Relaxed structures: amorphous SiO2/HfO2 with an oxide layer of 50% Po and 50% Y

Each slab has the added oxide between SiO2 below and HfO2 above. Learned potentials melted, quenched and relaxed it. DFT then relaxed only its middle, for up to 12 steps.

A slab (Hf24O110Po4Si24Y4), relaxed in r2SCAN:
166
Lattice="10.5 0 0 0 10.5 0 0 0 29" pbc="T T F"
O 8.393 4.509 5.062
O 8.244 7.063 5.051
O 7.973 9.884 5.136
O 0.347 5.81 5.273
O 7.394 2.097 5.404
O 5.726 4.216 5.537
O 3.001 4.612 5.566
Si 9.213 5.822 5.588
O 9.852 1.128 5.74
Si 7.237 3.66 5.84
Si 8.248 0.815 5.912
Si 8.273 8.459 5.893
O 0.649 3.451 5.983
Si 1.443 4.853 6.076
O 4.195 2.248 6.173
Si 4.308 3.884 6.26
O 9.821 8.393 6.33
Si 0.405 1.994 6.62
O 1.873 1.411 6.871
O 1.326 9.439 7.14
O 9.158 5.789 7.215
Si 3.43 1.327 7.26
O 7.431 8.527 7.308
O 3.8 10.243 7.365
O 7.784 0.582 7.466
O 7.485 3.846 7.453
O 1.698 5.361 7.607
Si 0.031 8.687 7.732
O 4.382 4.26 7.864
O 3.086 7.684 7.927
O 10.147 2.132 8.015
Si 2.68 9.255 7.988
Si 8.338 4.94 8.311
Si 7.905 9.722 8.347
Si 1.965 6.646 8.546
O 0.535 7.417 8.603
O 3.798 1.893 8.732
O 9.495 9.501 8.677
Si 3.699 3.464 9.136
O 7.593 6.016 9.281
O 9.28 4.116 9.361
O 6.726 9.876 9.371
Si 9.574 2.521 9.488
O 2.398 9.657 9.514
O 2.127 3.417 9.622
O 5.176 6.546 9.939
O 2.542 6.17 9.988
O 8.213 1.853 10.142
O 4.34 4.177 10.439
Si 6.689 6.512 10.541
O 0.189 2.136 10.612
Si 3.978 5.772 10.687
Si 6.22 9.511 10.841
Si 1.749 2.476 10.903
O 4.628 9.706 10.922
Si 3.025 10.065 10.964
O 2.65 1.155 11.082
O 6.853 8.044 11.115
Si 7.612 1.56 11.663
O 7.026 0.051 11.771
O 6.896 5.634 11.882
O 6.325 2.5 12.066
O 2.263 9.223 12.073
O 3.959 6.165 12.237
O 1.857 3.256 12.314
O 8.827 1.716 12.724
Po 10.119 10.367 12.895
Po 8.863 4.581 13.134
O 4.447 0.826 13.254
Si 5.278 2.224 13.313
O 9.452 6.475 13.303
Y 2.425 7.495 13.378
O 4.288 3.556 13.468
Si 2.628 3.716 13.677
Y 5.683 6.08 13.738
O 8.56 9.555 13.77
O 2.1 5.231 13.935
O 4.512 8.168 13.948
O 0.487 8.706 14.02
O 7.318 4.622 14.378
O 0.506 0.685 14.489
O 6.176 1.969 14.638
O 10.169 4.019 14.641
Hf 9.212 7.858 14.784
Po 4.936 9.94 14.839
O 2.244 2.739 14.942
O 7.173 7.617 14.942
O 1.883 7.455 15.536
Hf 0.106 2.306 15.644
O 3.118 10.163 15.565
Hf 1.194 5.551 15.918
O 8.752 1.736 15.993
Hf 1.262 9.434 16.02
O 5.52 6.151 16.096
O 9.81 6.434 16.128
Po 6.91 2.862 16.326
O 3.123 4.898 16.267
Si 6.485 7.428 16.396
O 9.69 9.103 16.487
O 4.871 3.267 16.863
O 5.557 8.676 16.894
Hf 2.903 2.878 16.991
O 0.89 0.927 17.093
O 6.287 1.016 17.135
O 0.897 3.611 17.061
Hf 4.497 5.263 17.703
O 7.527 7.398 17.674
Y 8.586 0.321 17.751
O 1.255 6.051 17.877
O 1.535 8.777 17.9
Y 9.932 7.271 18.153
O 3.338 1.25 18.312
O 8.044 2.498 18.441
O 6.396 5.009 18.372
O 3.051 4.093 18.654
Hf 5.3 0.837 18.914
O 4.366 6.977 18.862
Hf 6.128 8.215 19.048
Hf 1.375 0.797 19.136
O 7.024 9.99 19.098
Hf 1.19 4.669 19.405
O 9.993 10.396 19.392
Hf 2.686 8.143 19.475
Hf 7.196 3.779 19.591
O 5.503 2.657 19.695
O 9.84 5.625 19.65
O 4.637 9.517 19.751
O 0.73 2.606 19.877
O 1.948 9.797 20.222
O 1.608 6.627 20.299
O 6.588 7.151 20.702
O 9.054 8.041 20.965
O 8.469 3.897 21.177
O 3.391 4.43 21.317
O 6.022 1.048 21.426
O 5.919 4.495 21.436
O 3.458 7.9 21.441
Hf 9.816 9.96 21.391
O 3.408 1.05 21.477
O 8.729 1.153 21.454
Hf 10.467 6.519 21.642
O 0.637 4.523 21.66
Hf 4.899 2.777 21.812
Hf 5.005 6.31 21.843
Hf 10.066 2.721 21.919
O 0.709 0.864 21.984
O 0.731 8.467 22.19
Hf 4.806 9.989 22.155
Hf 7.58 7.731 22.514
O 5.604 8.258 22.644
Hf 7.491 4.423 22.838
O 8.883 6.156 22.85
Hf 7.359 1.11 22.991
Hf 2.185 4.526 22.962
O 8.319 9.631 22.953
Hf 2.284 1.246 23.123
Hf 2.425 7.872 23.099
O 6.253 2.862 23.321
O 6.454 6.097 23.34
O 3.532 2.847 23.353
O 3.61 6.138 23.362
O 1.155 6.281 23.404
O 8.728 2.78 23.472
O 1.054 2.856 23.525
O 2.986 9.827 23.548
O 5.742 0.167 23.73

A slab (Hf24O110Po4Si24Y4), relaxed in r2SCAN:
166
Lattice="10.5 0 0 0 10.5 0 0 0 30" pbc="T T F"
O 4.413 2.258 5.479
O 3.94 5.146 5.529
O 2.058 3.404 5.668
O 4.41 7.723 5.783
O 2.868 0.084 5.94
O 1.858 6.798 5.938
O 5.436 10.142 5.87
Si 3.628 3.621 6.013
O 9.622 7.086 5.987
O 7.02 7.79 6.145
Si 4.308 0.776 6.228
O 0.536 1.276 6.176
Si 3.434 6.524 6.265
Si 5.616 8.594 6.434
O 0.703 9.109 6.357
O 10.113 3.799 6.508
Si 0.883 2.815 6.597
O 7.891 5.193 6.618
Si 0.564 7.515 6.615
Si 8.194 6.815 6.738
Si 1.424 10.497 6.676
O 8.135 2.381 7.33
Si 8.693 3.921 7.282
O 3.928 3.719 7.602
O 4.317 1.161 7.819
O 3.536 6.479 7.875
O 1.507 2.741 8.113
O 5.439 8.671 8.051
O 0.491 7.145 8.211
O 1.609 0.13 8.298
O 6.822 0.281 8.347
O 8.406 7.182 8.319
Si 7.302 1.797 8.614
Si 4.563 2.6 8.556
O 6.127 2.892 8.654
O 8.848 4.271 8.842
Si 1.221 1.483 9.1
O 10.11 1.407 9.22
Si 6.03 9.64 9.201
Si 9.74 7.282 9.258
Si 4.033 6.271 9.383
O 5.588 5.739 9.568
O 3.947 2.69 10.022
O 7.827 1.846 10.137
O 6.93 8.727 10.149
O 3.125 5.165 10.179
O 3.941 7.652 10.226
O 5.008 10.471 10.161
O 9.806 6.01 10.341
O 9.732 8.561 10.303
Si 9.097 4.552 10.39
O 1.72 1.506 10.617
Si 9.359 1.7 10.613
Si 3.701 3.93 11.046
Si 6.218 5.365 11.034
O 9.783 3.233 11.103
O 7.639 4.612 11.113
O 9.465 0.429 11.582
O 5.179 4.275 11.678
Si 6.721 8.31 11.68
Si 5.012 0.214 11.767
O 6.484 6.749 11.826
Si 3.72 7.901 11.825
Si 9.516 9.298 11.796
Si 2.285 1.75 12.131
O 2.594 8.925 12.104
O 2.751 3.326 12.189
O 5.231 8.982 12.191
O 3.632 0.809 12.314
O 6.207 0.967 12.442
O 8.013 8.865 12.426
O 3.845 6.604 12.706
O 10.478 8.949 12.99
O 1.329 1.29 13.293
Y 6.714 2.844 13.577
Y 1.732 9.734 13.861
O 6.249 4.969 14.03
O 8.46 3.699 14.546
Y 4.64 6.262 14.681
O 7.771 1.044 14.873
O 6.682 7.431 15.037
O 3.771 8.409 15.045
Po 6.902 9.541 15.148
Hf 7.704 5.497 15.346
O 9.401 6.611 15.545
O 6.202 2.809 15.748
O 3.616 4.485 15.683
O 2.775 0.48 15.788
O 1.262 8.799 15.925
Hf 8.349 2.466 16.198
O 10.29 1.993 16.292
O 8.473 9.351 16.405
Hf 10.022 8.098 16.525
Po 3.232 9.223 16.738
Po 1.662 2.02 16.829
Hf 4.924 3.765 16.816
O 5.972 5.526 16.774
O 5.587 9.903 16.794
O 8.326 4.411 16.947
O 4.464 1.957 17.981
O 7.458 1.853 18.12
O 1.139 0.572 18.17
O 0.144 7.235 18.204
Hf 5.957 0.403 18.534
O 7.731 7.115 18.538
O 4.438 7.363 18.464
Y 9.251 5.417 18.639
O 2.089 3.187 18.689
Hf 5.988 6.073 18.786
O 4.706 4.462 18.855
O 9.643 3.297 19.016
O 4.433 10.064 19.482
O 7.333 4.542 19.639
O 7.257 9.91 19.563
Po 4.006 2.772 19.831
Hf 7.888 2.666 19.924
O 0.684 5.205 19.9
O 2.037 9.044 19.903
Hf 0.764 0.078 20.028
O 9.873 9.139 20.05
Hf 0.771 7.348 20.132
Hf 0.72 3.3 20.169
Hf 4.023 8.259 20.188
Hf 7.983 8.254 20.201
O 5.983 1.83 20.397
O 5.98 7.201 20.605
O 2.153 1.549 20.7
O 9.709 1.548 20.693
O 9.374 6.746 20.731
O 2.635 6.794 20.749
O 0.744 2.875 22.323
O 4.245 2.873 22.321
O 7.746 2.873 22.321
O 0.744 8.126 22.33
O 4.244 8.124 22.325
O 7.749 8.122 22.328
O 0.747 0.348 22.52
O 4.247 0.347 22.518
O 7.751 0.346 22.52
O 0.747 5.6 22.523
O 4.245 5.599 22.521
O 7.748 5.598 22.521
Hf 2.497 1.462 22.806
Hf 5.999 1.46 22.805
Hf 9.498 1.462 22.807
Hf 2.496 6.714 22.813
Hf 5.998 6.711 22.812
Hf 9.497 6.714 22.814
Hf 0.746 4.126 23.909
Hf 4.246 4.124 23.907
Hf 7.747 4.124 23.907
Hf 0.747 9.378 23.913
Hf 4.247 9.377 23.909
Hf 7.749 9.376 23.911
O 2.496 0.024 24.333
O 5.999 0.024 24.332
O 9.499 0.023 24.336
O 2.499 2.831 24.276
O 5.997 2.832 24.274
O 9.494 2.83 24.279
O 2.495 5.272 24.336
O 5.997 5.272 24.334
O 9.497 5.271 24.337
O 2.502 8.082 24.285
O 5.994 8.083 24.28
O 9.495 8.081 24.289

A slab (Hf24O110Po4Si24Y4), relaxed in r2SCAN:
166
Lattice="10.5 0 0 0 10.5 0 0 0 30" pbc="T T F"
O 0.461 9.756 5.439
O 0.655 1.933 5.544
O 9.621 7.134 5.634
O 3.019 0.403 5.872
O 9.746 4.379 5.938
Si 1.363 0.512 6.048
Si 9.87 8.713 6.133
O 8.379 9.39 6.122
Si 10.28 2.947 6.529
Si 9.252 5.818 6.582
O 5.738 10.232 6.552
Si 4.124 10.233 6.929
O 7.651 5.815 6.987
O 3.642 8.702 6.99
O 8.962 2.128 7.067
O 4.944 6.432 7.065
Si 7.14 9.61 7.179
O 2.16 6.698 7.528
O 0.056 8.493 7.585
O 1.25 0.537 7.665
Si 3.674 7.267 7.701
O 0.745 3.134 7.845
Si 6.43 6.566 7.78
O 6.796 8.162 7.843
O 10.139 5.967 7.938
Si 0.728 7.141 8.181
O 7.773 0.113 8.293
O 4.055 0.388 8.423
Si 8.644 1.46 8.519
Si 0.999 1.764 8.701
O 10.068 1.336 9.295
O 6.143 5.999 9.302
O 3.961 7.389 9.296
O 0.98 7.36 9.734
Si 3.66 1.078 9.826
O 2.125 1.647 9.823
O 7.819 2.03 9.845
O 4.501 2.397 10.195
Si 5.25 7.07 10.219
O 5.938 8.523 10.578
O 3.912 10.37 10.88
Si 7.786 1.273 11.308
O 3.265 4.58 11.265
Si 0.935 7.505 11.319
O 6.431 0.402 11.458
Si 5.297 9.765 11.453
O 9.001 0.194 11.59
Si 4.257 3.293 11.553
O 0.65 9.084 11.62
O 4.834 6.534 11.65
O 5.756 3.888 11.837
O 10.189 6.575 11.842
O 2.279 6.992 12.011
Si 3.458 5.879 12.25
O 8.234 4.92 12.262
O 7.811 2.371 12.503
Si 10.253 10.132 12.479
O 3.59 2.458 12.725
Si 7.079 3.827 12.74
Si 9.713 5.364 12.862
O 4.93 9.209 12.929
Po 8.078 7.803 13.15
O 0.206 4.22 13.27
O 0.451 0.773 13.355
O 9.645 9.165 13.702
O 3.613 5.513 13.778
Y 1.816 2.571 13.96
O 6.257 7.05 14.016
O 9.169 6.361 14.155
Si 5.67 8.588 14.235
O 6.717 4.076 14.294
O 7.169 9.299 14.292
O 2.917 0.81 15.099
Y 9.662 0.388 15.397
Y 5.034 5.169 15.392
O 4.697 8.672 15.475
Po 2.398 9.36 15.454
Po 8.834 3.759 15.576
O 0.018 2.393 15.799
O 2.634 3.378 15.805
O 7.835 1.792 15.91
O 0.079 4.975 16.254
O 1.609 7.354 16.422
O 0.791 10.069 16.492
Y 4.014 1.876 16.729
O 5.682 0.335 16.834
Po 10.247 7.001 16.86
O 8.325 10.045 16.932
Si 7.211 0.764 17.03
O 5.343 6.59 16.985
O 4.966 3.88 17.174
O 8.029 4.521 17.169
Hf 1.211 3.531 17.27
O 3.167 9.525 17.317
Hf 5.107 8.502 17.593
O 2.436 1.851 18.285
O 2.094 4.907 18.371
O 10.31 8.611 18.503
O 7.453 1.192 18.587
O 10.166 3.333 18.637
O 10.107 6.106 18.706
O 6.769 8.857 18.717
Hf 5.292 5.218 18.781
Hf 1.573 10.057 18.782
O 10.351 0.639 18.885
O 7.091 6.189 18.91
O 4.165 7.451 18.995
Hf 8.677 9.901 19.074
Hf 8.534 4.692 19.249
O 6.604 3.767 19.436
O 3.468 10.236 19.672
O 3.846 3.999 19.931
Si 2.314 4.631 19.95
Hf 3.29 1.825 20.313
Hf 10.381 2.12 20.325
Hf 10.416 7.351 20.327
O 1.564 8.602 20.271
Hf 7.034 2.096 20.415
Hf 6.836 7.518 20.454
O 8.735 8.512 20.532
O 1.6 3.296 20.565
O 8.736 3.273 20.718
Hf 3.654 8.375 20.677
O 8.64 0.71 20.794
O 1.563 0.802 20.818
O 5.205 1.37 20.769
O 1.744 5.914 20.791
O 5.351 6.074 20.843
O 8.805 5.982 20.872
O 5.454 8.869 21.062
O 3.466 1.972 22.503
O 6.968 1.973 22.504
O 10.469 1.97 22.506
O 3.47 7.222 22.501
O 6.972 7.223 22.5
O 10.472 7.223 22.5
O 3.47 4.695 22.699
O 6.967 4.695 22.698
O 10.466 4.695 22.7
O 3.469 9.945 22.696
O 6.971 9.947 22.698
O 10.469 9.944 22.7
Hf 1.718 0.559 22.988
Hf 5.22 0.559 22.985
Hf 8.72 0.56 22.989
Hf 1.718 5.809 22.984
Hf 5.219 5.81 22.985
Hf 8.716 5.809 22.986
Hf 3.468 3.222 24.088
Hf 6.966 3.223 24.088
Hf 10.467 3.223 24.09
Hf 3.469 8.473 24.086
Hf 6.97 8.473 24.086
Hf 10.469 8.47 24.087
O 1.719 1.927 24.46
O 5.218 1.926 24.458
O 8.72 1.928 24.461
O 1.718 4.368 24.511
O 5.218 4.369 24.513
O 8.715 4.368 24.514
O 1.718 7.177 24.455
O 5.221 7.178 24.456
O 8.719 7.178 24.457
O 1.719 9.618 24.513
O 5.218 9.619 24.51
O 8.718 9.619 24.515

A slab (Hf24O110Po4Si24Y4), relaxed in r2SCAN:
166
Lattice="10.5 0 0 0 10.5 0 0 0 29" pbc="T T F"
O 3.448 8.718 5.015
O 6.03 9.548 5.144
O 0.634 7.739 5.169
O 8.596 8.468 5.503
O 4.009 0.845 5.611
Si 2.166 7.961 5.74
Si 4.506 9.771 5.726
O 7.993 0.663 5.776
O 9.42 3.087 5.894
Si 7.485 9.611 5.917
O 9.349 5.873 5.986
O 2.666 6.396 5.967
O 3.148 3.468 6.078
Si 9.773 7.464 6.059
O 10.472 0.589 6.16
Si 9.185 1.55 6.454
Si 3.411 1.947 6.673
Si 9.834 4.478 6.7
Si 2.521 4.906 6.675
O 0.948 4.583 6.848
O 1.863 9.152 6.855
Si 1.078 0.036 7.216
O 2.069 1.305 7.332
O 4.611 9.432 7.323
O 7.209 9.273 7.48
O 10.144 7.732 7.636
O 4.399 2.02 7.971
O 3.348 5.159 8.032
O 8.902 1.745 8.054
O 9.188 4.302 8.188
Si 5.838 8.989 8.278
O 0.243 10.16 8.556
O 5.655 7.423 8.666
Si 10.08 8.728 8.947
Si 9.094 2.994 9.104
O 8.573 9.022 9.303
Si 4.253 2.164 9.589
Si 2.941 4.841 9.556
O 6.139 9.647 9.743
O 3.082 3.28 9.831
O 10.47 2.91 9.957
O 1.441 5.116 10.074
Si 5.415 6.654 10.107
O 7.982 3.316 10.22
O 3.963 5.903 10.216
O 5.495 2.988 10.271
O 6.514 5.503 10.338
O 0.192 8.235 10.412
O 3.855 0.92 10.484
Si 7.628 9.66 10.45
O 7.842 0.701 10.77
Si 6.643 3.954 10.853
Si 0.574 4.056 10.996
O 5.13 7.766 11.286
Po 3.08 8.133 11.324
O 8.303 8.766 11.701
Si 9.939 8.802 11.826
O 10.014 4.839 11.876
O 1.471 3.097 12.032
O 10.419 10.341 12.003
Po 9.148 1.471 12.198
O 2.519 6.56 12.289
Y 3.645 1.752 12.549
O 6.673 3.928 12.486
O 2.626 9.178 13.021
O 0.157 7.963 13.055
O 4.13 3.807 13.278
O 5.139 0.91 13.594
O 5.178 5.988 13.611
O 8.09 0.887 13.678
Si 1.131 3.055 13.682
Si 5.626 4.421 13.694
O 7.936 6.722 13.744
O 10.094 2.692 13.882
Y 9.796 5.69 13.874
Hf 3.183 5.634 14.027
Si 1.461 8.504 14.045
O 2.148 1.937 14.229
O 1.411 4.557 14.198
O 6.173 9.255 14.557
O 1.909 7.152 14.841
Si 5.588 0.232 14.977
O 0.988 9.62 15.047
O 6.045 4.05 15.208
Po 6.937 7.511 15.256
Y 8.4 2.211 15.465
O 8.939 4.455 15.457
O 8.696 8.28 15.847
O 6.571 1.125 15.94
O 3.742 5.44 15.874
O 4.303 0.266 16.007
O 9.876 0.926 16.327
Y 2.384 1.229 16.369
O 3.963 8.138 16.481
Hf 10.178 9.307 16.675
Hf 5.202 4.555 17.132
Si 8.87 4.695 17.073
Hf 2.582 6.911 17.11
O 3.968 2.73 17.298
O 7.387 5.361 17.364
O 0.769 7.752 17.413
O 10.116 5.6 17.466
O 1.227 2.717 17.711
O 8.942 3.152 17.701
O 1.236 10.412 17.705
Hf 5.365 1.217 17.795
O 6.375 2.986 17.875
O 6.41 9.846 17.855
O 5.407 6.558 17.987
O 3.11 5.182 18.203
Hf 4.795 8.589 18.228
O 9.256 9.975 18.344
Hf 10.157 1.401 18.355
O 3.806 10.489 18.663
O 2.966 7.947 18.844
Po 2.326 3.61 19.205
Hf 10.162 6.562 19.245
O 8.505 7.652 19.152
Hf 6.953 6.359 19.382
Hf 7.578 3.214 19.51
Hf 1.988 9.729 19.457
Hf 7.599 9.982 19.48
O 8.602 1.432 19.661
O 8.591 5.011 19.656
O 6.131 1.127 19.769
O 0.915 1.065 19.934
O 5.997 4.593 19.908
O 0.784 4.754 19.863
O 6.066 8.267 19.916
O 0.615 8.255 19.974
O 7.26 2.946 21.571
O 2.01 2.956 21.57
O 2.013 6.444 21.565
O 7.262 6.448 21.568
O 2.013 9.947 21.57
O 7.263 9.942 21.571
O 4.735 2.945 21.764
O 9.983 2.95 21.762
O 4.737 6.445 21.761
O 9.986 6.448 21.758
O 4.737 9.944 21.762
O 9.988 9.951 21.764
Hf 0.604 8.197 22.049
Hf 0.601 1.201 22.054
Hf 5.852 1.195 22.055
Hf 0.604 4.699 22.052
Hf 5.852 4.697 22.054
Hf 5.855 8.195 22.054
Hf 3.268 6.445 23.15
Hf 3.267 2.947 23.153
Hf 8.517 2.947 23.154
Hf 8.52 6.446 23.152
Hf 3.268 9.944 23.152
Hf 8.518 9.945 23.153
O 1.974 1.202 23.523
O 7.224 1.196 23.524
O 1.975 4.703 23.527
O 7.227 4.699 23.524
O 1.976 8.196 23.521
O 7.227 8.197 23.528
O 4.414 1.194 23.577
O 9.665 1.198 23.579
O 4.417 4.696 23.578
O 9.668 4.697 23.577
O 4.417 8.195 23.578
O 9.668 8.196 23.574

A slab (Hf24O110Po4Si24Y4), relaxed in r2SCAN:
166
Lattice="10.5 0 0 0 10.5 0 0 0 29" pbc="T T F"
O 0.962 0.732 5.106
O 6.463 9.793 5.052
O 8.982 10.395 5.113
O 3.79 0.089 5.334
O 8.366 7.775 5.29
O 9.45 2.54 5.354
O 7.145 3.904 5.433
Si 7.912 9.303 5.631
Si 9.97 1.032 5.713
O 9.337 5.275 5.663
O 4.889 5.607 5.736
O 4.597 8.189 5.78
Si 5.062 9.721 5.89
Si 2.286 0.317 5.97
O 4.737 3.018 5.976
Si 8.681 3.822 6.001
Si 5.747 4.28 6.168
Si 9.066 6.73 6.345
Si 4.341 6.861 6.641
O 0.046 7.358 6.675
O 1.889 9.407 6.681
O 2.49 1.681 6.843
O 2.732 6.909 6.986
Si 3.699 2.698 7.166
Si 1.471 7.931 7.239
O 9.979 0.842 7.329
O 7.829 9.237 7.265
O 5.452 10.163 7.429
O 8.748 3.639 7.621
O 8.011 6.479 7.605
O 3.157 4.156 7.706
O 6.177 4.528 7.719
O 5.326 6.929 7.951
O 0.675 4.201 8.345
Si 6.609 5.971 8.325
Si 6.807 9.943 8.319
O 4.516 2.015 8.385
O 7.628 0.785 8.755
Si 9.276 0.838 8.802
O 1.203 8.156 8.808
Si 9.723 3.732 8.895
Si 2.191 4.324 9.001
O 9.769 2.225 9.514
O 9.727 9.949 9.506
O 6.51 8.987 9.568
Si 4.007 2.051 9.943
O 9.259 4.901 9.916
O 2.307 5.667 9.907
O 6.639 5.852 9.909
O 2.781 3.158 10.017
Si 0.281 8.802 9.956
O 3.267 0.775 10.594
O 9.911 7.558 10.599
O 4.046 8.855 10.607
O 5.373 2.24 10.8
Si 5.631 8.94 10.923
O 1.306 9.675 10.875
Si 9.6 6.003 11.066
Si 2.893 9.828 11.241
Si 2.016 6.005 11.494
Si 6.616 6.109 11.49
O 7.947 1.687 11.561
O 5.955 10.304 11.736
Si 6.366 1.407 11.789
O 0.478 5.451 11.762
O 6.092 7.636 11.777
O 8.202 6.107 11.938
O 1.985 7.55 11.855
O 5.7 5.059 12.295
O 3.047 5.234 12.449
O 2.992 9.876 12.878
O 0.023 1.326 13.062
Po 1.627 2.719 13.167
O 9.368 3.921 13.175
O 3.914 3.102 13.258
Si 4.381 4.686 13.27
O 6.211 1.761 13.358
Po 8.697 2.065 13.525
Po 1.317 8.597 13.647
O 9.979 6.922 14.127
Y 4.444 1.2 14.432
O 2.214 1.361 14.53
O 2.537 7.274 14.462
Po 7.946 7.499 14.504
O 4.697 5.271 14.72
O 1.193 3.779 14.842
Hf 9.833 4.883 14.979
O 8.003 5.758 15.516
O 9.04 3.149 15.628
O 8.536 9.121 15.589
O 1.168 8.95 15.835
O 6.226 7.809 15.917
O 4.04 2.649 15.973
O 5.683 0.476 16.176
Hf 1.949 7.143 16.385
Hf 2.031 2.254 16.505
O 0.469 5.798 16.501
Y 5.423 5.795 16.747
Hf 6.851 9.525 16.772
O 0.235 1.366 16.895
Hf 9.039 2.352 17.471
O 7.016 2.896 17.502
O 3.553 6.827 17.549
Hf 5.153 2.102 17.597
Y 10.346 9.593 17.577
O 8.318 0.326 17.673
O 3.147 1.004 17.68
O 1.891 3.658 17.853
O 9.105 7.573 18.065
O 9.33 4.209 18.156
O 1.202 7.785 18.219
O 4.716 3.965 18.356
Hf 10.28 5.934 18.497
O 6.631 6.09 18.608
O 6.578 9.043 18.67
O 5.709 1.068 19.219
O 0.916 10.466 19.2
Hf 2.952 4.116 19.449
Y 7.336 4.17 19.406
Hf 2.725 7.322 19.517
Hf 7.719 7.543 19.502
Hf 2.695 0.411 19.559
Hf 7.504 0.388 19.631
O 1.414 5.657 19.612
O 8.559 2.128 19.738
O 3.538 9.135 19.999
O 3.36 2.278 20.118
O 3.897 5.823 20.12
O 8.89 5.856 20.081
O 8.739 9.293 20.117
O 2.397 0.504 21.717
O 7.65 0.51 21.703
O 2.398 3.994 21.724
O 7.65 4.006 21.703
O 2.4 7.492 21.716
O 7.652 7.504 21.7
O 4.92 0.506 21.9
O 10.175 0.506 21.912
O 4.922 4.004 21.906
O 10.175 4.004 21.915
O 4.924 7.502 21.897
O 10.178 7.507 21.907
Hf 3.803 2.254 22.202
Hf 9.059 2.256 22.195
Hf 3.805 5.752 22.201
Hf 9.061 5.756 22.191
Hf 3.807 9.252 22.194
Hf 9.062 9.256 22.192
Hf 1.143 0.502 23.303
Hf 6.391 0.507 23.285
Hf 1.14 4.001 23.308
Hf 6.394 4.007 23.288
Hf 1.142 7.501 23.301
Hf 6.393 7.506 23.283
O 2.434 2.247 23.681
O 5.242 2.256 23.722
O 7.681 2.26 23.66
O 10.49 2.253 23.732
O 2.433 5.751 23.676
O 5.243 5.759 23.722
O 7.682 5.76 23.655
O 10.49 5.756 23.728
O 2.434 9.247 23.665
O 5.242 9.256 23.715
O 7.681 9.257 23.653
O 10.491 9.254 23.729
